Relaxed structures: Ru(0001) on TiO2(101) (anatase structure)

The metal film is strained to fit the substrate, and the learned potential PET-MAD placed it. DFT then relaxed the substrate's upper half and the film's two nearest planes, with the rest of the film rigid.

The substrate's slab alone (48 O and 24 Ti atoms), relaxed in r2SCAN+rVV10:
72
Lattice="-4.1556 3.5429 0 -9.3766 -10.6286 0 0 0 28.5331" pbc="T T F"
O -9.373 -8.618 5.5
O -8.068 -5.075 5.5
O -6.762 -1.533 5.5
O -5.457 2.01 5.5
O -10.72 -6.11 6.119
O -9.415 -2.567 6.119
O -3.954 -2.567 6.119
O -2.648 0.976 6.119
Ti -10.883 -8.061 6.312
Ti -9.578 -4.518 6.312
Ti -4.117 -4.518 6.312
Ti -2.812 -0.976 6.312
O -12.723 -7.383 6.902
O -7.262 -7.383 6.902
O -5.957 -3.84 6.902
O -4.652 -0.298 6.902
Ti -8.261 -9.027 6.95
Ti -6.956 -5.484 6.95
Ti -5.651 -1.941 6.95
Ti -4.346 1.602 6.95
O -10.04 -8.372 7.853
O -8.734 -4.829 7.853
O -7.429 -1.286 7.853
O -1.968 -1.286 7.853
O -12.087 -5.606 8.957
O -6.627 -5.606 8.957
O -5.321 -2.063 8.957
O -4.016 1.48 8.957
Ti -9.616 -8.528 9.723
Ti -8.311 -4.986 9.723
Ti -7.006 -1.443 9.723
Ti -1.545 -1.443 9.723
O -9.312 -6.629 9.87
O -8.007 -3.086 9.87
O -6.702 0.457 9.87
O -1.241 0.457 9.87
O -11.373 -7.881 10.398
O -10.067 -4.338 10.398
O -4.607 -4.338 10.398
O -3.301 -0.796 10.398
Ti -11.104 -5.968 10.512
Ti -5.644 -5.968 10.512
Ti -4.338 -2.426 10.512
Ti -3.033 1.117 10.512
O -8.591 -8.906 11.332
O -7.286 -5.363 11.332
O -5.981 -1.82 11.332
O -4.675 1.723 11.332
O -10.64 -6.139 12.423
O -9.335 -2.596 12.423
O -3.875 -2.596 12.423
O -2.569 0.947 12.423
Ti -8.225 -9.041 13.365
O -13.389 -7.138 13.384
O -7.928 -7.138 13.384
Ti -6.919 -5.498 13.365
O -6.623 -3.595 13.384
Ti -5.614 -1.955 13.365
O -5.318 -0.052 13.384
Ti -4.309 1.587 13.365
Ti -9.77 -6.46 13.938
Ti -8.464 -2.917 13.938
Ti -3.003 -2.917 13.938
Ti -1.698 0.626 13.938
O -9.94 -8.409 14.149
O -8.635 -4.866 14.149
O -7.329 -1.323 14.149
O -1.869 -1.323 14.149
O -11.274 -5.906 14.79
O -5.813 -5.906 14.79
O -4.508 -2.363 14.79
O -3.202 1.18 14.79

The strained film alone (48 Ru atoms), relaxed in r2SCAN+rVV10:
48
Lattice="-4.1556 3.5429 0 -9.3766 -10.6286 0 0 0 28.5331" pbc="T T F"
Ru -9.379 -8.159 17.181
Ru -6.777 -7.273 17.181
Ru -11.456 -6.387 17.181
Ru -8.855 -5.502 17.181
Ru -6.253 -4.616 17.181
Ru -3.651 -3.73 17.181
Ru -8.331 -2.845 17.181
Ru -5.729 -1.959 17.181
Ru -3.128 -1.073 17.181
Ru -0.526 -0.187 17.181
Ru -5.205 0.698 17.181
Ru -2.604 1.584 17.181
Ru -10.428 -9.335 19.214
Ru -7.826 -8.449 19.214
Ru -12.506 -7.563 19.214
Ru -9.904 -6.678 19.214
Ru -7.303 -5.792 19.214
Ru -4.701 -4.906 19.214
Ru -9.38 -4.02 19.214
Ru -6.779 -3.135 19.214
Ru -4.177 -2.249 19.214
Ru -1.575 -1.363 19.214
Ru -6.255 -0.477 19.214
Ru -3.653 0.408 19.214
Ru -9.376 -8.155 21.321
Ru -6.775 -7.269 21.321
Ru -11.454 -6.383 21.321
Ru -8.852 -5.497 21.321
Ru -6.251 -4.612 21.321
Ru -3.649 -3.726 21.321
Ru -8.329 -2.84 21.321
Ru -5.727 -1.954 21.321
Ru -3.125 -1.069 21.321
Ru -0.523 -0.183 21.321
Ru -5.203 0.703 21.321
Ru -2.601 1.588 21.321
Ru -10.418 -9.336 23.449
Ru -7.816 -8.45 23.449
Ru -12.496 -7.564 23.449
Ru -9.894 -6.678 23.449
Ru -7.293 -5.793 23.449
Ru -4.691 -4.907 23.449
Ru -9.37 -4.021 23.449
Ru -6.769 -3.135 23.449
Ru -4.167 -2.25 23.449
Ru -1.565 -1.364 23.449
Ru -6.245 -0.478 23.449
Ru -3.643 0.407 23.449
